Relaxed structures: TaNb12Sb3

The amount of Ti in TaNb12Sb3 was varied, by putting it in place of one Nb atom (site 3 of 5) in cells of 32 and 16 atoms. In each cell the atoms and the lattice relaxed.

TaNb12Sb3 (Pmmm), relaxed in PBEsol:
{"group": "Pmmm", "cell": {"a": 5.235, "b": 5.246, "c": 10.46}, "sites": [["Nb", "2k", 0.2433, 0.5, 0], ["Nb", "2l", 0.252, 0.5, 0.5], ["Nb", "2s", 0.5, 0, 0.1211], ["Nb", "2s", 0.5, 0, 0.3742], ["Nb", "4u", 0, 0.2467, 0.2477], ["Sb", "1c", 0, 0, 0.5], ["Sb", "2t", 0.5, 0.5, 0.2497], ["Ta", "1a", 0, 0, 0]]}

TaNb12Sb3 (Pmmm), relaxed in HSE06:
{"group": "Pmmm", "cell": {"a": 5.256, "b": 5.263, "c": 10.517}, "sites": [["Nb", "2k", 0.2443, 0.5, 0], ["Nb", "2l", 0.2513, 0.5, 0.5], ["Nb", "2s", 0.5, 0, 0.1212], ["Nb", "2s", 0.5, 0, 0.3746], ["Nb", "4u", 0, 0.2463, 0.248], ["Sb", "1c", 0, 0, 0.5], ["Sb", "2t", 0.5, 0.5, 0.2499], ["Ta", "1a", 0, 0, 0]]}

TaNb12Sb3 (Pmmm), relaxed in HISS:
{"group": "Pmmm", "cell": {"a": 5.252, "b": 5.257, "c": 10.509}, "sites": [["Nb", "2k", 0.2446, 0.5, 0], ["Nb", "2l", 0.25, 0.5, 0.5], ["Nb", "2s", 0.5, 0, 0.1215], ["Nb", "2s", 0.5, 0, 0.3748], ["Nb", "4u", 0, 0.246, 0.2481], ["Sb", "1c", 0, 0, 0.5], ["Sb", "2t", 0.5, 0.5, 0.2501], ["Ta", "1a", 0, 0, 0]]}

Ti substituting for Nb (site 3 of 5) in TaNb12Sb3 (Pmmm), 4.17% Ti, relaxed in r2SCAN:
{"group": "Fmm2", "cell": {"a": 10.556, "b": 10.57, "c": 21.092}, "sites": [["Nb", "4a", 0, 0, 0.062], ["Nb", "4a", 0, 0, 0.3102], ["Nb", "4a", 0, 0, 0.4365], ["Nb", "4a", 0, 0, 0.563], ["Nb", "4a", 0, 0, 0.6899], ["Nb", "4a", 0, 0, 0.8104], ["Nb", "4a", 0, 0, 0.9375], ["Nb", "16e", 0.1241, 0.2499, 0.5001], ["Nb", "16e", 0.1283, 0.2493, 0.2505], ["Nb", "16e", 0.2495, 0.1232, 0.8736], ["Nb", "16e", 0.2496, 0.1226, 0.1262], ["Sb", "8c", 0, 0.249, 0.1257], ["Sb", "8c", 0, 0.25, 0.8751], ["Sb", "8d", 0.2497, 0, 0.4999], ["Ta", "8d", 0.2475, 0, 0.2495], ["Ti", "4a", 0, 0, 0.1886]]}

Ti substituting for Nb (site 3 of 5) in TaNb12Sb3 (Pmmm), 4.17% Ti, relaxed in PBEsol:
{"group": "Fmm2", "cell": {"a": 10.468, "b": 10.489, "c": 20.899}, "sites": [["Nb", "4a", 0, 0, 0.0624], ["Nb", "4a", 0, 0, 0.31], ["Nb", "4a", 0, 0, 0.4364], ["Nb", "4a", 0, 0, 0.563], ["Nb", "4a", 0, 0, 0.6897], ["Nb", "4a", 0, 0, 0.8106], ["Nb", "4a", 0, 0, 0.9376], ["Nb", "16e", 0.1241, 0.2498, 0.5001], ["Nb", "16e", 0.1284, 0.2495, 0.2504], ["Nb", "16e", 0.2495, 0.1234, 0.8737], ["Nb", "16e", 0.2497, 0.123, 0.1261], ["Sb", "8c", 0, 0.2489, 0.1256], ["Sb", "8c", 0, 0.25, 0.8751], ["Sb", "8d", 0.2498, 0, 0.4999], ["Ta", "8d", 0.2477, 0, 0.2495], ["Ti", "4a", 0, 0, 0.1885]]}

Ti substituting for Nb (site 3 of 5) in TaNb12Sb3 (Pmmm), 4.17% Ti, relaxed in HSE06:
{"group": "Fmm2", "cell": {"a": 10.51, "b": 10.526, "c": 21.018}, "sites": [["Nb", "4a", 0, 0, 0.0617], ["Nb", "4a", 0, 0, 0.3104], ["Nb", "4a", 0, 0, 0.4369], ["Nb", "4a", 0, 0, 0.5627], ["Nb", "4a", 0, 0, 0.6899], ["Nb", "4a", 0, 0, 0.8105], ["Nb", "4a", 0, 0, 0.9377], ["Nb", "16e", 0.1247, 0.2498, 0.5001], ["Nb", "16e", 0.1282, 0.2493, 0.2507], ["Nb", "16e", 0.2495, 0.123, 0.8737], ["Nb", "16e", 0.2496, 0.1222, 0.1259], ["Sb", "8c", 0, 0.2492, 0.1257], ["Sb", "8c", 0, 0.25, 0.3752], ["Sb", "8d", 0.2498, 0, 0.4998], ["Ta", "8d", 0.247, 0, 0.2492], ["Ti", "4a", 0, 0, 0.1886]]}

Ti substituting for Nb (site 3 of 5) in TaNb12Sb3 (Pmmm), 4.17% Ti, relaxed in HISS:
{"group": "Fmm2", "cell": {"a": 10.501, "b": 10.515, "c": 20.999}, "sites": [["Nb", "4a", 0, 0, 0.0616], ["Nb", "4a", 0, 0, 0.3105], ["Nb", "4a", 0, 0, 0.4372], ["Nb", "4a", 0, 0, 0.5626], ["Nb", "4a", 0, 0, 0.6898], ["Nb", "4a", 0, 0, 0.8105], ["Nb", "4a", 0, 0, 0.9379], ["Nb", "16e", 0.1255, 0.2498, 0.5002], ["Nb", "16e", 0.1282, 0.2493, 0.2507], ["Nb", "16e", 0.2496, 0.1229, 0.8738], ["Nb", "16e", 0.2497, 0.1222, 0.1258], ["Sb", "8c", 0, 0.2494, 0.1256], ["Sb", "8c", 0, 0.25, 0.3752], ["Sb", "8d", 0.2499, 0, 0.4997], ["Ta", "8d", 0.2467, 0, 0.2491], ["Ti", "4a", 0, 0, 0.1886]]}

Ti substituting for Nb (site 3 of 5) in TaNb12Sb3 (Pmmm), 8.33% Ti, relaxed in r2SCAN:
16
Lattice="5.2718 0 0 0 5.286 0 0 0 10.5355" pbc="T T T"
Ta 0 0 0.024
Ti 2.636 0 1.286
Nb 0 1.292 2.608
Sb 2.636 2.643 2.609
Nb 0 3.994 2.608
Nb 2.636 0 3.961
Sb 0 0 5.273
Nb 1.326 2.643 5.263
Nb 3.946 2.643 5.263
Nb 2.636 0 6.597
Nb 0 1.304 7.937
Sb 2.636 2.643 7.895
Nb 0 3.982 7.937
Nb 2.636 0 9.265
Nb 1.284 2.643 10.514
Nb 3.988 2.643 10.514

Ti substituting for Nb (site 3 of 5) in TaNb12Sb3 (Pmmm), 8.33% Ti, relaxed in PBEsol:
16
Lattice="5.2266 0 0 0 5.2418 0 0 0 10.4396" pbc="T T T"
Ta 0 0 0.021
Ti 2.613 0 1.278
Nb 0 1.286 2.584
Sb 2.613 2.621 2.586
Nb 0 3.956 2.584
Nb 2.613 0 3.918
Sb 0 0 5.222
Nb 1.316 2.621 5.215
Nb 3.911 2.621 5.215
Nb 2.613 0 6.537
Sb 2.613 2.621 7.823
Nb 0 1.294 7.863
Nb 0 3.948 7.863
Nb 2.613 0 9.182
Nb 1.272 2.621 10.422
Nb 3.954 2.621 10.422

Ti substituting for Nb (site 3 of 5) in TaNb12Sb3 (Pmmm), 8.33% Ti, relaxed in HSE06:
16
Lattice="5.2469 0 0 0 5.2681 0 0 0 10.4974" pbc="T T T"
Ta 0 0 0.031
Ti 2.623 0 1.28
Nb 0 1.282 2.606
Sb 2.623 2.634 2.601
Nb 0 3.986 2.606
Nb 2.623 0 3.953
Nb 1.309 2.634 5.242
Nb 3.938 2.634 5.242
Sb 0 0 5.259
Nb 2.623 0 6.57
Nb 0 1.298 7.905
Sb 2.623 2.634 7.862
Nb 0 3.97 7.905
Nb 2.623 0 9.229
Nb 1.277 2.634 10.468
Nb 3.97 2.634 10.468

Ti substituting for Nb (site 3 of 5) in TaNb12Sb3 (Pmmm), 8.33% Ti, relaxed in HISS:
16
Lattice="5.2448 0 0 0 5.2648 0 0 0 10.4832" pbc="T T T"
Ta 0 0 0.035
Ti 2.622 0 1.279
Nb 0 1.282 2.608
Sb 2.622 2.632 2.599
Nb 0 3.983 2.608
Nb 2.622 0 3.949
Nb 1.298 2.632 5.234
Nb 3.947 2.632 5.234
Sb 0 0 5.253
Nb 2.622 0 6.555
Nb 0 1.297 7.888
Sb 2.622 2.632 7.851
Nb 0 3.968 7.888
Nb 2.622 0 9.22
Nb 1.276 2.632 10.453
Nb 3.969 2.632 10.453
